Relaxed structures from a DFT study of interstitial O at the coincidence interface of B20 CoSi(001) with Ta-terminated WC-type TaN(0001)

They can include metastable forms and reference structures, such as a clean host or a free molecule. Learned potentials proposed many of the starting structures, and made any amorphous part.

A slab (Co80N63OSi80Ta84, net moment 0.6 μB), relaxed in r2SCAN with the first 74 atoms held:
308
Lattice="8.7644 0 0 -4.3822 17.5288 0 0 0 33.45" pbc="T T F"
N 7.292 2.448 13.733
N 1.429 2.474 13.706
N 4.379 2.505 13.719
N -0.018 4.941 13.67
N 2.913 4.954 13.697
N 5.825 4.983 13.695
N -1.473 7.415 13.727
N 1.437 7.44 13.696
N 0.001 9.927 13.716
N 5.828 0.007 13.765
N 4.38 7.473 13.751
N 2.921 9.933 13.775
N 5.842 9.959 13.778
N -1.463 12.439 13.833
N 1.44 12.474 13.785
N 0.008 15.025 13.794
N -1.473 17.503 13.765
N 4.363 17.49 13.776
N 4.381 12.469 13.867
N -2.93 14.991 13.857
N 2.909 14.967 13.851
Ta 2.89 1.722 15.095
Ta 7.297 4.138 15.067
Ta 2.886 6.648 15.109
Ta -1.422 9.074 15.103
Ta 0.023 1.628 15.238
Ta 1.437 4.118 15.25
Ta 4.364 4.226 15.189
Ta 0.008 6.552 15.202
Ta 2.894 11.606 15.223
Ta -1.439 14.159 15.224
Ta -0.01 16.723 15.237
Ta 2.881 16.682 15.194
Ta 5.803 1.726 15.277
Ta 5.821 6.644 15.283
Ta 1.441 9.048 15.258
Ta 4.381 9.159 15.267
Ta 0.008 11.543 15.253
Ta 1.414 14.095 15.29
Ta 5.857 11.592 15.386
Ta 4.412 14.145 15.418
Ta -2.922 16.674 15.365
Co 3.571 2.941 17.19
Co 7.95 3.071 17.195
Co 3.635 7.631 17.232
Co -0.873 7.708 17.216
Si 7.155 0.812 17.318
Si 2.756 5.24 17.264
Si 7.116 5.425 17.272
Si 2.671 0.666 17.35
Si 2.774 9.882 17.358
Si -1.777 9.964 17.398
Co 3.743 12.031 17.443
Co -0.918 12.128 17.419
Co -0.904 16.055 17.429
Co 3.705 16.214 17.409
Si 2.769 14.113 17.507
Si 1.381 12.011 17.594
Si -1.949 14.087 17.613
Si 1.373 16.198 17.593
Si 1.377 7.549 17.685
Si 1.378 2.992 17.815
Si 5.741 3.105 17.772
Co 0.522 5.383 17.993
Co 4.878 5.384 18.036
Si 5.742 7.591 17.963
Co 0.504 9.844 18.002
Co 4.888 0.867 18.053
Co 0.491 0.895 18.177
Co 0.541 14.1 18.211
Si -3.023 16.18 18.212
Co 4.858 9.792 18.264
Si 5.747 11.91 18.281
Co 4.791 14.097 18.467
Ta -0.011 1.605 6.521
Ta 2.911 1.606 6.519
Ta 5.832 1.606 6.52
Ta 1.45 4.12 6.5
Ta 4.372 4.12 6.501
Ta 7.293 4.12 6.5
Ta -0.01 6.638 6.503
Ta 2.912 6.638 6.505
Ta 5.832 6.639 6.506
Ta -1.471 9.15 6.527
Ta 1.452 9.15 6.526
Ta 4.373 9.15 6.531
Ta -0.01 16.633 6.549
Ta -0.009 11.65 6.553
Ta 2.914 11.65 6.557
Ta 5.833 11.65 6.559
Ta -1.471 14.141 6.567
Ta 1.452 14.141 6.565
Ta 4.373 14.141 6.571
Ta -2.932 16.632 6.553
Ta 2.912 16.632 6.551
N 1.449 2.449 7.983
N 4.372 2.449 7.983
N 7.293 2.448 7.983
N -0.011 4.961 7.968
N 2.911 4.962 7.969
N 5.832 4.963 7.97
N -1.471 7.473 7.981
N 1.451 7.473 7.981
N 4.373 7.474 7.984
N -0.009 9.979 8.008
N 2.914 9.98 8.012
N 5.833 9.98 8.014
N -1.471 12.477 8.037
N 1.453 12.477 8.035
N 4.374 12.478 8.041
N -2.932 14.971 8.042
N -0.01 14.971 8.037
N 2.914 14.971 8.04
N -1.472 17.47 8.013
N 1.451 17.47 8.013
N 4.372 17.469 8.016
Ta -0.011 1.618 9.41
Ta 2.91 1.619 9.406
Ta 5.832 1.619 9.409
Ta 1.45 4.126 9.386
Ta 4.371 4.127 9.386
Ta 7.293 4.126 9.384
Ta -0.01 6.635 9.389
Ta 2.912 6.636 9.391
Ta 5.832 6.636 9.394
Ta -1.47 9.142 9.415
Ta 1.452 9.142 9.416
Ta 4.373 9.143 9.423
Ta -0.009 11.644 9.446
Ta -2.932 16.642 9.449
Ta -0.01 16.644 9.441
Ta 2.912 16.643 9.445
Ta 2.914 11.645 9.453
Ta 5.834 11.645 9.458
Ta -1.471 14.144 9.465
Ta 1.452 14.144 9.46
Ta 4.374 14.143 9.473
N 7.291 2.449 10.849
N 1.445 2.458 10.848
N 4.374 2.459 10.848
N -0.008 4.959 10.83
N 2.909 4.96 10.833
N 5.829 4.967 10.833
N -1.474 7.462 10.847
N 1.449 7.468 10.844
N 4.375 7.471 10.854
N -0.005 9.97 10.874
N 2.915 9.971 10.885
N 5.831 9.977 10.888
N -1.473 12.474 10.918
N 1.453 12.477 10.909
N 4.378 12.478 10.93
N -2.933 14.976 10.931
N -0.009 14.978 10.913
N 2.916 14.972 10.923
N -1.475 17.475 10.885
N 1.45 17.483 10.885
N 4.374 17.475 10.892
Ta -0.015 1.62 12.31
Ta 2.909 1.627 12.287
Ta 5.83 1.63 12.315
Ta 1.448 4.129 12.283
Ta 4.371 4.137 12.278
Ta 7.288 4.126 12.259
Ta -0.012 6.624 12.279
Ta 2.912 6.63 12.274
Ta 5.829 6.634 12.3
Ta -1.472 9.127 12.297
Ta 1.456 9.131 12.315
Ta 4.377 9.137 12.333
Ta -0.007 11.636 12.345
Ta 2.91 16.648 12.345
Ta -0.01 16.66 12.341
Ta 2.917 11.637 12.357
Ta 5.835 11.64 12.387
Ta -1.467 14.144 12.375
Ta 1.453 14.145 12.37
Ta 4.375 14.142 12.411
Ta -2.934 16.648 12.371
Co 2.654 4.357 19.347
Co 7.029 4.379 19.321
Si 3.554 2.197 19.437
Si 7.913 2.226 19.431
Si 3.534 6.64 19.415
Si -0.827 6.657 19.399
Co -1.704 8.826 19.435
Co 2.61 8.778 19.385
Co 2.622 17.486 19.428
Si -0.801 11.05 19.537
Co -1.681 17.502 19.516
Si 3.514 11.027 19.581
Co 2.61 13.116 19.562
Si -0.813 15.351 19.624
Si 3.488 15.405 19.645
Co -1.712 13.166 19.66
Si 0.515 4.417 20.172
Si 4.903 4.427 20.191
Si 0.509 8.827 20.218
Si 0.515 0.042 20.335
Si 4.909 0.022 20.288
Co 1.411 2.176 20.323
Co 5.787 2.163 20.295
Co 1.394 6.553 20.297
Co 5.795 6.572 20.284
Si 4.907 8.812 20.309
Co 1.398 10.927 20.434
Si 0.52 13.177 20.371
Co 5.796 10.949 20.458
Si 4.897 13.186 20.5
Co -2.976 15.335 20.509
Co 1.391 15.299 20.486
Co 3.606 3.117 21.576
Co 7.967 3.118 21.561
Si 2.715 5.239 21.617
Si 7.095 5.245 21.61
Co -0.773 7.485 21.583
Co 3.585 7.478 21.587
Si 2.718 0.88 21.699
Si 7.086 0.877 21.683
Si -1.647 9.623 21.708
Si 2.704 9.597 21.712
Co 3.559 11.85 21.729
Co -0.77 11.871 21.734
Co -0.768 16.269 21.736
Co 3.579 16.275 21.724
Si -1.661 14.025 21.817
Si 2.71 14.009 21.808
Si 1.34 3.063 22.446
Si 5.729 3.064 22.447
Co 0.468 5.299 22.49
Co 4.852 5.293 22.497
Si 1.349 7.429 22.465
Si 5.728 7.418 22.462
Co 0.472 0.926 22.556
Co 4.856 0.925 22.562
Co 0.462 9.66 22.586
Co 4.849 9.659 22.59
Si 1.34 11.799 22.588
Si 5.727 11.798 22.591
Si -3.049 16.209 22.595
Si 1.347 16.216 22.576
Co 0.47 14.052 22.671
Co 4.853 14.058 22.686
Co 2.651 4.363 23.775
Co 7.044 4.371 23.775
Co -1.731 8.72 23.816
Co 2.647 8.724 23.844
Co 2.647 -0.001 23.861
Co 7.051 0.011 23.856
Si 3.547 2.247 23.879
Si 7.93 2.245 23.873
Si -0.831 6.594 23.876
Si 3.545 6.595 23.869
Co -1.729 13.116 23.905
Co 2.633 13.12 23.927
Si -0.831 10.982 23.988
Si 3.529 10.957 23.963
Si -0.85 15.379 23.988
Si 3.558 15.383 23.993
Si 0.51 0.07 24.731
Si 4.933 0.086 24.73
Co 1.415 2.203 24.714
Co 5.803 2.223 24.699
Si 0.531 4.429 24.674
Si 4.918 4.431 24.672
Co 1.409 6.566 24.698
Co 5.795 6.569 24.697
Si 0.528 8.79 24.727
Si 4.911 8.779 24.727
Co 5.806 10.92 24.774
Co 1.387 10.952 24.794
Si 0.505 13.19 24.811
Si 4.923 13.156 24.811
Co 1.422 15.348 24.774
Co -2.951 15.319 24.886
Co 3.556 3.15 25.974
Co 7.942 3.143 25.972
Co -0.835 7.5 25.99
Co 3.543 7.481 25.989
Co -0.778 16.351 26.02
Co 3.527 11.847 26.055
Co -0.885 11.945 26.137
Co 3.581 16.288 26.061
Si 2.676 5.273 26.248
Si 7.06 5.274 26.246
Si 2.693 0.941 26.308
Si 7.074 0.914 26.272
Si -1.726 9.631 26.346
Si 2.659 9.612 26.289
Si 2.658 14.03 26.281
Si -1.7 14.194 26.614
Co 4.894 0.999 26.845
Co 0.488 5.328 26.818
Co 4.873 5.326 26.814
Co 0.498 0.982 26.878
Si 1.318 3.142 26.87
Si 5.705 3.148 26.863
Si 1.307 7.482 26.88
Si 5.689 7.474 26.885
Co 4.844 9.646 26.872
Co 0.469 9.697 26.872
Si 1.303 11.893 26.943
Co 0.512 14.13 26.914
Si 1.351 16.315 26.926
Si 5.643 11.787 26.965
Co 4.769 13.986 26.962
Si -3.046 16.366 26.968
O -2.608 15.02 27.966
